Relaxed crystal structures

Cu3Ta7O19 (P63/m), relaxed in r2SCAN+rVV10:
{"group": "P6_3/m", "cell": {"a": 6.213, "c": 20.167}, "sites": [["Cu", "6g", 0.5, 0, 0], ["Ta", "2b", 0, 0, 0], ["Ta", "12i", 0.0306, 0.3358, 0.1566], ["O", "4e", 0, 0, 0.1628], ["O", "4f", "1/3", "2/3", 0.1365], ["O", "6h", 0.0783, 0.365, 0.25], ["O", "12i", 0.029, 0.2774, 0.0563], ["O", "12i", 0.0849, 0.4188, 0.6544]]}

Ag3Nb7O19 (P63/m), relaxed in r2SCAN+rVV10:
{"group": "P6_3/m", "cell": {"a": 6.265, "c": 20.481}, "sites": [["Ag", "6g", 0.5, 0, 0], ["Nb", "2b", 0, 0, 0], ["Nb", "12i", 0.0286, 0.3341, 0.1585], ["O", "4e", 0, 0, 0.1704], ["O", "4f", "1/3", "2/3", 0.138], ["O", "6h", 0.0834, 0.3746, 0.25], ["O", "12i", 0.0407, 0.2629, 0.0618], ["O", "12i", 0.0886, 0.4217, 0.6549]]}

Li3Nb7O19 (P63/m), relaxed in r2SCAN+rVV10:
{"group": "P6_3/m", "cell": {"a": 6.237, "c": 19.854}, "sites": [["Li", "6g", 0.5, 0, 0], ["Nb", "2b", 0, 0, 0], ["Nb", "12i", 0.0292, 0.3347, 0.155], ["O", "4e", 0, 0, 0.1647], ["O", "4f", "1/3", "2/3", 0.1396], ["O", "6h", 0.0788, 0.3669, 0.25], ["O", "12i", 0.0598, 0.2919, 0.0547], ["O", "12i", 0.0894, 0.4229, 0.6495]]}

Au3Ta7O19 (P63/m), relaxed in r2SCAN+rVV10:
{"group": "P6_3/m", "cell": {"a": 6.25, "c": 20.598}, "sites": [["Au", "6g", 0.5, 0, 0], ["Ta", "2b", 0, 0, 0], ["Ta", "12i", 0.029, 0.3348, 0.1588], ["O", "4e", 0, 0, 0.1673], ["O", "4f", "1/3", "2/3", 0.1383], ["O", "6h", 0.0795, 0.3683, 0.25], ["O", "12i", 0.0228, 0.2582, 0.0616], ["O", "12i", 0.0858, 0.42, 0.6571]]}

K3Ta7O19 (P63/m), relaxed in r2SCAN+rVV10:
{"group": "P6_3/m", "cell": {"a": 6.38, "c": 20.245}, "sites": [["K", "6g", 0.5, 0, 0], ["Ta", "2b", 0, 0, 0], ["Ta", "12i", 0.0238, 0.3288, 0.1575], ["O", "4e", 0, 0, 0.1737], ["O", "4f", "1/3", "2/3", 0.1415], ["O", "6h", 0.0763, 0.3748, 0.25], ["O", "12i", 0.0767, 0.2617, 0.0642], ["O", "12i", 0.0949, 0.4279, 0.6503]]}

Ag3Ta7O19 (P63/m), relaxed in r2SCAN+rVV10:
{"group": "P6_3/m", "cell": {"a": 6.259, "c": 20.481}, "sites": [["Ag", "6g", 0.5, 0, 0], ["Ta", "2b", 0, 0, 0], ["Ta", "12i", 0.0291, 0.3337, 0.1583], ["O", "4e", 0, 0, 0.17], ["O", "4f", "1/3", "2/3", 0.1389], ["O", "6h", 0.0791, 0.3728, 0.25], ["O", "12i", 0.0409, 0.2629, 0.0617], ["O", "12i", 0.0869, 0.4202, 0.6547]]}

Cu3Nb7O19 (P63/m), relaxed in r2SCAN+rVV10:
{"group": "P6_3/m", "cell": {"a": 6.217, "c": 20.175}, "sites": [["Cu", "6g", 0.5, 0, 0], ["Nb", "2b", 0, 0, 0], ["Nb", "12i", 0.0305, 0.3365, 0.1567], ["O", "4e", 0, 0, 0.1624], ["O", "4f", "1/3", "2/3", 0.1353], ["O", "6h", 0.0821, 0.3655, 0.25], ["O", "12i", 0.0275, 0.2779, 0.0562], ["O", "12i", 0.0862, 0.4207, 0.6548]]}

Au3Ta6VO19 (P63/m), relaxed in r2SCAN+rVV10:
{"group": "P6_3/m", "cell": {"a": 6.243, "c": 20.137}, "sites": [["Au", "6g", 0.5, 0, 0], ["V", "2b", 0, 0, 0], ["Ta", "12i", 0.0298, 0.3339, 0.1568], ["O", "4e", 0, 0, 0.1685], ["O", "4f", "1/3", "2/3", 0.1349], ["O", "6h", 0.0808, 0.373, 0.25], ["O", "12i", 0.0228, 0.2488, 0.058], ["O", "12i", 0.0851, 0.4187, 0.6549]]}
